Relaxed structures from a DFT study of Lu in place of Al at the 180° domain wall on (10-10) in wurtzite AlN

They can include metastable forms and reference structures, such as a clean host or a free molecule. Learned potentials proposed many of the starting structures, and made any amorphous part.

The defect with the wall at one place (Al107LuN108), relaxed in r2SCAN+rVV10:
216
Lattice="9.9454 0 0 0 9.3111 0 -0.0006 1.5534 24.2525" pbc="T T T"
N 2.725 2.241 0.939
Al 4.644 2.241 0.945
N 7.696 2.241 0.937
Al 9.616 2.241 0.94
N 2.725 5.347 0.939
Al 4.644 5.346 0.945
N 7.696 5.346 0.937
Al 9.616 5.347 0.941
N 2.725 8.449 0.94
Al 4.644 8.449 0.946
N 7.697 8.449 0.939
Al 9.616 8.449 0.944
N 0.254 0.691 1.806
Al 2.142 0.69 1.799
N 5.227 0.69 1.811
Al 7.114 0.69 1.799
N 0.255 3.794 1.799
Al 2.142 3.794 1.796
N 5.227 3.794 1.809
Al 7.113 3.794 1.796
N 0.255 6.897 1.806
Al 2.142 6.898 1.8
N 5.227 6.898 1.812
Al 7.114 6.898 1.799
N 2.732 0.691 3.596
Al 4.626 0.69 3.603
N 7.704 0.691 3.596
Al 9.599 0.692 3.596
N 2.733 3.794 3.591
Al 4.626 3.794 3.6
N 7.703 3.794 3.592
Al 9.597 3.794 3.586
N 2.732 6.898 3.596
Al 4.626 6.898 3.603
N 7.704 6.897 3.596
Al 9.599 6.897 3.596
N 0.245 2.248 4.474
Al 2.144 2.245 4.483
N 5.217 2.243 4.489
Al 7.114 2.244 4.484
N 0.245 5.34 4.474
Al 2.144 5.343 4.483
N 5.217 5.345 4.489
Al 7.114 5.344 4.485
N 0.246 8.45 4.478
Al 2.143 8.45 4.487
N 5.217 8.45 4.492
Al 7.116 8.45 4.487
N 2.732 2.247 6.274
Al 4.627 2.245 6.28
N 7.699 2.247 6.277
Al 9.596 2.255 6.258
N 2.732 5.341 6.274
Al 4.627 5.343 6.28
N 7.699 5.342 6.277
Al 9.596 5.333 6.259
N 2.728 8.45 6.282
Al 4.625 8.45 6.283
N 7.704 8.45 6.279
Al 9.603 8.45 6.266
N 0.242 0.711 7.127
N 0.242 6.877 7.127
Al 2.137 0.698 7.164
N 5.218 0.693 7.173
Al 7.112 0.692 7.167
N 0.242 3.794 7.173
Al 2.141 3.794 7.173
N 5.214 3.794 7.182
Al 7.111 3.794 7.176
Al 2.137 6.89 7.164
N 5.218 6.896 7.173
Al 7.112 6.896 7.167
Al 9.601 0.707 8.907
Al 9.601 6.882 8.907
N 2.738 0.713 8.953
Al 4.623 0.705 8.962
N 7.695 0.687 8.964
N 2.723 3.794 8.969
Al 4.624 3.794 8.974
N 7.703 3.794 8.97
Al 9.6 3.794 8.967
N 2.738 6.875 8.953
Al 4.623 6.884 8.962
N 7.695 6.901 8.964
N 0.314 8.45 9.639
Al 2.174 8.45 9.806
Al 7.053 8.45 9.84
N 0.231 2.236 9.869
Al 2.133 2.244 9.864
N 5.218 2.245 9.872
Al 7.112 2.242 9.86
Al 2.133 5.345 9.864
N 5.218 5.344 9.872
Al 7.112 5.347 9.86
N 0.231 5.353 9.869
N 5.161 8.45 9.857
N 7.696 2.236 11.66
N 2.745 2.264 11.651
Al 4.619 2.26 11.669
Al 9.59 2.278 11.682
N 2.745 5.325 11.651
Al 4.619 5.329 11.669
Al 9.59 5.312 11.682
N 7.696 5.353 11.66
N 2.666 8.45 11.662
Al 4.596 8.45 11.673
N 7.512 8.45 11.658
Lu 9.651 8.45 11.671
N 0.222 3.795 12.549
Al 2.139 3.795 12.535
N 5.216 3.795 12.547
Al 7.129 3.795 12.536
Al 7.05 6.882 12.535
Al 7.05 10.018 12.536
Al 2.202 6.853 12.575
N 5.135 6.887 12.561
Al 2.202 10.047 12.575
N 5.135 10.013 12.561
N 0.314 0.876 12.653
N 0.314 6.713 12.653
Al 0.329 3.795 14.43
N 2.252 3.795 14.418
Al 5.321 3.795 14.428
N 7.241 3.795 14.414
Al 5.285 6.894 14.442
N 7.21 6.894 14.409
Al 5.285 10.007 14.442
N 7.21 10.006 14.409
Al 0.385 6.864 14.483
N 2.305 6.899 14.458
Al 0.385 10.037 14.483
N 2.304 10.002 14.458
Al 7.813 2.24 15.283
Al 2.851 2.257 15.303
N 4.734 2.256 15.308
N 9.7 2.256 15.332
Al 2.85 5.332 15.303
N 4.734 5.334 15.308
Al 7.813 5.35 15.283
N 9.7 5.333 15.332
Al 2.862 8.45 15.316
N 4.741 8.45 15.314
Al 7.811 8.45 15.265
N 9.711 8.45 15.286
N 2.252 2.248 17.097
Al 5.332 2.246 17.098
N 7.224 2.244 17.084
Al 0.356 2.252 17.112
Al 0.356 5.338 17.112
N 2.252 5.342 17.097
Al 5.332 5.344 17.098
N 7.224 5.346 17.084
Al 0.353 8.45 17.095
N 2.248 8.45 17.1
Al 5.34 8.45 17.099
N 7.234 8.45 17.076
Al 2.842 3.795 17.991
N 4.739 3.795 17.988
Al 7.811 3.795 17.979
N 9.707 3.795 18.002
Al 2.84 6.897 17.984
N 4.739 6.899 17.982
Al 7.814 6.898 17.974
N 9.711 6.899 17.984
Al 2.84 10.004 17.984
N 4.739 10.002 17.982
Al 7.814 10.003 17.974
N 9.711 10.002 17.984
Al 0.352 3.795 19.786
N 2.25 3.795 19.78
Al 5.326 3.795 19.779
N 7.222 3.795 19.772
Al 0.352 6.9 19.777
N 2.251 6.898 19.775
Al 5.325 6.899 19.775
N 7.223 6.899 19.768
Al 0.352 10.002 19.776
N 2.251 10.003 19.775
Al 5.325 10.003 19.774
N 7.223 10.002 19.767
Al 2.842 2.242 20.663
N 4.736 2.242 20.666
Al 7.814 2.242 20.658
N 9.708 2.241 20.668
Al 2.842 5.348 20.663
N 4.736 5.348 20.666
Al 7.814 5.348 20.658
N 9.708 5.349 20.668
Al 2.842 8.451 20.66
N 4.737 8.451 20.664
Al 7.814 8.451 20.656
N 9.709 8.451 20.665
N 7.213 2.243 22.449
N 7.213 5.348 22.449
N 7.213 8.451 22.448
Al 0.354 2.242 22.463
N 2.241 2.243 22.454
Al 5.327 2.243 22.463
Al 0.354 5.348 22.463
N 2.241 5.348 22.454
Al 5.327 5.348 22.463
Al 0.354 8.451 22.461
N 2.241 8.451 22.452
Al 5.327 8.451 22.461
Al 2.825 3.795 23.317
N 4.744 3.795 23.322
Al 7.796 3.795 23.313
N 9.715 3.795 23.319
Al 2.825 6.9 23.316
N 4.744 6.9 23.322
Al 7.796 6.9 23.314
N 9.715 6.9 23.319
Al 2.825 10.002 23.317
N 4.744 10.002 23.323
Al 7.796 10.002 23.315
N 9.715 10.002 23.321

The defect with the wall at one place (Al107LuN108), relaxed in r2SCAN+rVV10:
216
Lattice="9.9454 0 0 0 9.3111 0 -0.0006 1.5534 24.2525" pbc="T T T"
N 2.726 2.241 0.938
Al 4.645 2.241 0.944
N 7.697 2.241 0.938
Al 9.617 2.241 0.941
N 2.726 5.347 0.938
Al 4.645 5.346 0.944
N 7.697 5.346 0.938
Al 9.616 5.347 0.941
N 2.726 8.449 0.94
Al 4.645 8.449 0.945
N 7.697 8.449 0.939
Al 9.617 8.449 0.944
N 0.256 0.691 1.806
Al 2.143 0.69 1.799
N 5.228 0.69 1.81
Al 7.115 0.69 1.799
N 0.256 3.794 1.8
Al 2.143 3.794 1.795
N 5.228 3.794 1.808
Al 7.114 3.794 1.796
N 0.256 6.897 1.807
Al 2.143 6.898 1.799
N 5.228 6.897 1.811
Al 7.115 6.897 1.8
N 2.734 0.691 3.596
Al 4.628 0.69 3.602
N 7.706 0.691 3.597
Al 9.601 0.692 3.597
N 2.735 3.794 3.591
Al 4.628 3.794 3.599
N 7.705 3.794 3.592
Al 9.599 3.794 3.586
N 2.734 6.897 3.596
Al 4.628 6.897 3.603
N 7.706 6.897 3.597
Al 9.601 6.896 3.597
N 0.248 2.249 4.474
Al 2.146 2.245 4.483
N 5.22 2.243 4.489
Al 7.117 2.244 4.486
N 0.248 5.339 4.474
Al 2.146 5.343 4.483
N 5.22 5.344 4.489
Al 7.117 5.344 4.486
N 0.248 8.45 4.478
Al 2.146 8.45 4.487
N 5.22 8.45 4.492
Al 7.119 8.45 4.488
N 2.736 2.248 6.274
Al 4.631 2.245 6.28
N 7.703 2.247 6.279
Al 9.599 2.256 6.259
N 2.736 5.341 6.274
Al 4.631 5.343 6.28
N 7.703 5.341 6.279
Al 9.599 5.332 6.259
N 2.731 8.45 6.282
Al 4.629 8.45 6.283
N 7.708 8.45 6.28
Al 9.606 8.45 6.267
N 0.246 0.712 7.127
N 0.246 6.876 7.127
Al 2.142 0.698 7.164
N 5.222 0.693 7.172
Al 7.117 0.692 7.17
N 0.245 3.794 7.175
Al 2.145 3.794 7.175
N 5.218 3.794 7.181
Al 7.115 3.794 7.18
Al 2.142 6.89 7.164
N 5.222 6.896 7.172
Al 7.117 6.896 7.17
Al 9.604 0.707 8.906
Al 9.604 6.881 8.906
N 2.744 0.714 8.953
Al 4.627 0.706 8.96
N 7.699 0.687 8.968
N 2.728 3.794 8.969
Al 4.628 3.794 8.973
N 7.708 3.794 8.973
Al 9.604 3.794 8.97
N 2.744 6.874 8.952
Al 4.627 6.883 8.96
N 7.699 6.902 8.968
N 0.322 8.45 9.633
Al 2.183 8.45 9.807
Al 7.058 8.45 9.849
N 0.237 2.235 9.874
Al 2.141 2.244 9.868
N 5.224 2.245 9.871
Al 7.12 2.242 9.87
Al 2.141 5.344 9.868
N 5.224 5.344 9.871
Al 7.12 5.347 9.87
N 0.237 5.354 9.874
N 5.165 8.45 9.855
N 7.696 2.238 11.669
N 2.743 2.261 11.655
Al 4.627 2.257 11.662
Al 9.601 2.278 11.684
N 2.743 5.328 11.655
Al 4.627 5.332 11.662
Al 9.601 5.311 11.684
N 7.696 5.351 11.669
N 2.662 8.45 11.664
Al 4.61 8.45 11.668
N 7.513 8.45 11.664
Lu 9.66 8.45 11.659
N 0.241 3.795 12.579
Al 2.133 3.795 12.562
N 5.222 3.795 12.571
Al 7.112 3.795 12.565
Al 2.18 6.852 12.592
N 5.162 6.886 12.576
Al 7.052 6.884 12.57
Al 2.18 10.048 12.592
N 5.162 10.014 12.576
Al 7.052 10.016 12.57
N 0.32 0.871 12.687
N 0.32 6.718 12.687
N 2.732 3.795 14.361
Al 4.623 3.795 14.37
N 7.713 3.795 14.356
Al 9.602 3.795 14.384
N 2.747 6.895 14.39
Al 4.623 6.895 14.389
N 7.706 6.894 14.353
Al 9.599 6.86 14.419
N 2.747 10.006 14.39
Al 4.623 10.006 14.389
N 7.706 10.006 14.353
Al 9.599 10.04 14.419
Al 2.147 2.248 15.246
N 5.212 2.248 15.239
Al 7.129 2.248 15.232
Al 2.147 5.341 15.246
N 5.212 5.341 15.239
Al 7.129 5.341 15.232
N 0.225 8.45 15.239
Al 2.15 8.45 15.236
N 5.218 8.45 15.235
Al 7.135 8.45 15.226
N 0.227 2.265 15.287
N 0.227 5.324 15.287
N 2.262 2.246 17.123
Al 5.311 2.244 17.117
N 7.231 2.244 17.109
Al 0.342 2.251 17.147
Al 0.341 5.338 17.147
N 2.261 5.344 17.123
Al 5.311 5.345 17.117
N 7.231 5.346 17.11
Al 0.334 8.45 17.123
N 2.252 8.45 17.113
Al 5.316 8.45 17.114
N 7.236 8.45 17.106
Al 2.845 3.795 17.982
N 4.731 3.795 17.986
Al 7.812 3.795 17.976
N 9.697 3.795 18.011
Al 2.841 6.9 17.974
N 4.729 6.9 17.98
Al 7.813 6.898 17.971
N 9.7 6.899 17.991
Al 2.841 10.001 17.973
N 4.729 10.001 17.98
Al 7.813 10.003 17.971
N 9.7 10.002 17.991
Al 0.353 3.795 19.794
N 2.249 3.795 19.778
Al 5.326 3.795 19.78
N 7.22 3.795 19.773
Al 0.353 6.9 19.783
N 2.249 6.899 19.772
Al 5.325 6.899 19.776
N 7.22 6.899 19.769
Al 0.353 10.001 19.783
N 2.249 10.002 19.772
Al 5.325 10.002 19.776
N 7.22 10.002 19.769
Al 2.839 2.242 20.659
N 4.735 2.242 20.664
Al 7.811 2.242 20.657
N 9.707 2.24 20.67
Al 2.839 5.348 20.659
N 4.735 5.348 20.663
Al 7.811 5.348 20.657
N 9.707 5.35 20.67
Al 2.839 8.451 20.658
N 4.735 8.451 20.663
Al 7.811 8.451 20.656
N 9.706 8.451 20.667
N 7.212 8.451 22.449
Al 0.354 2.242 22.465
N 2.24 2.242 22.452
Al 5.326 2.243 22.461
N 7.212 2.243 22.45
Al 0.354 5.348 22.465
N 2.24 5.348 22.452
Al 5.326 5.348 22.461
N 7.212 5.348 22.45
Al 0.353 8.451 22.463
N 2.24 8.451 22.451
Al 5.326 8.451 22.46
Al 2.824 3.795 23.315
N 4.744 3.795 23.32
Al 7.795 3.795 23.314
N 9.715 3.795 23.319
Al 2.825 6.9 23.315
N 4.744 6.899 23.32
Al 7.795 6.9 23.314
N 9.715 6.9 23.32
Al 2.824 10.002 23.316
N 4.744 10.002 23.321
Al 7.796 10.002 23.315
N 9.715 10.002 23.322
